Relaxed surfaces of AlAgF6 (R-3)

Miller indices refer to the conventional cell with roughly a = 5.0 Å, c = 13.2 Å. A slab's termination, or an adsorbate's site, needn't be the most stable one. Unless it was free, the lattice is the bulk crystal's, which may come from another functional.

A (01-12) slab (3 Ag, 3 Al and 18 F atoms), relaxed in r2SCAN:
24
Lattice="4.918 0 0 0 5.3029 0 0 0 24.9016" pbc="T T F"
F 4.325 0.788 6.987
F 1.112 2.304 7.922
F 1.471 4.975 7.915
Al 0.099 0.82 8.523
Ag 2.549 3.473 8.557
F 4.033 4.634 9.123
F 3.637 1.962 9.159
F 0.775 0.919 10.094
F 1.826 3.649 10.868
F 3.91 2.698 11.9
F 3.396 5.302 11.891
Ag 0 1.113 12.451
Al 2.459 3.764 12.451
F 1.522 2.226 13.011
F 1.008 4.83 13.002
F 3.092 3.879 14.034
F 4.143 1.307 14.807
F 1.281 0.263 15.742
F 0.885 2.894 15.778
Ag 2.369 4.055 16.344
Al 4.819 1.405 16.378
F 3.447 2.553 16.987
F 3.806 5.224 16.98
F 0.593 1.437 17.914

A (11-20) slab (5 Ag, 5 Al and 30 F atoms, net moment 6 μB), relaxed in r2SCAN:
40
Lattice="5.3029 0 0 0.7417 7.1942 0 0 0 26.1932" pbc="T T F"
F 2.71 4.032 6.666
F 4.779 6.487 7.247
F 2.829 1.713 7.544
Al 3.044 3.439 8.17
Ag 3.282 7.031 8.2
F 4.649 3.165 8.796
F 3.045 5.171 8.879
F 0.907 0.438 9.129
F 2.016 3.023 9.523
F 3.837 0.624 9.986
F 5.784 5.543 9.958
Ag 5.652 3.591 10.626
Al 5.287 0.014 10.681
F 0.343 1.661 11.378
F 2.294 6.646 11.406
F 3.899 4.101 11.592
F 5.182 6.658 12.19
F 1.455 4.076 12.311
F 2.897 1.945 12.418
Ag 2.651 0 13.097
Al 3.022 3.597 13.097
F 3.148 5.249 13.775
F 4.59 3.118 13.882
F 0.863 0.536 14.003
F 2.145 3.093 14.601
F 3.751 0.548 14.787
F 5.701 5.533 14.816
Al 0.758 7.18 15.512
Ag 0.393 3.604 15.567
F 0.26 1.651 16.235
F 2.208 6.57 16.207
F 4.028 4.171 16.67
F 5.137 6.756 17.065
F 3 2.023 17.315
F 1.395 4.03 17.397
Ag 2.763 0.163 17.993
Al 3 3.755 18.023
F 3.215 5.481 18.649
F 1.266 0.707 18.947
F 3.334 3.163 19.527

A (01-12) slab (5 Ag, 5 Al and 30 F atoms, net moment 6 μB), relaxed in r2SCAN with the first 14 atoms held:
40
Lattice="4.918 0 0 0 5.3029 0 0 0 32.0958" pbc="T T F"
F 1.687 2.211 12.963
F 0.979 4.66 12.975
F 3.167 3.944 14.104
F 4.21 1.304 14.394
F 1.48 0.588 15.524
F 0.772 3.036 15.536
Al 0 1.483 16.048
Ag 2.459 4.135 16.048
F 3.438 2.379 16.572
F 4.146 5.234 16.56
F 0.708 1.663 17.702
F 1.751 4.326 17.991
F 3.231 0.755 19.133
F 3.939 3.61 19.121
F 4.469 0.694 7.164
F 1.128 2.27 8.184
F 1.622 4.999 8.214
Al 0.152 0.747 8.741
Ag 2.631 3.403 8.748
F 3.625 1.807 9.291
F 4.185 4.499 9.262
F 0.731 0.901 10.397
F 1.755 3.595 10.844
F 3.26 0.012 11.916
F 3.948 2.855 11.925
Ag 0.02 1.111 12.44
Al 2.449 3.761 12.429
Ag 4.898 1.856 19.656
Al 2.47 4.508 19.666
F 0.97 0.112 20.17
F 1.658 2.955 20.179
F 3.163 4.675 21.252
F 4.187 2.066 21.699
F 1.293 1.16 22.805
F 0.733 3.771 22.834
Ag 2.287 4.867 23.348
Al 4.766 2.22 23.355
F 3.79 0.697 23.912
F 3.296 3.27 23.882
F 0.449 2.273 24.932
